Relaxed crystal structures

Sc3MgIr2 (P-3m1), relaxed in r2SCAN:
{"group": "P-3m1", "cell": {"a": 4.615, "c": 5.776}, "sites": [["Mg", "1a", 0, 0, 0], ["Sc", "1b", 0, 0, 0.5], ["Sc", "2d", "1/3", "2/3", 0.1874], ["Ir", "2d", "1/3", "2/3", 0.6792]]}
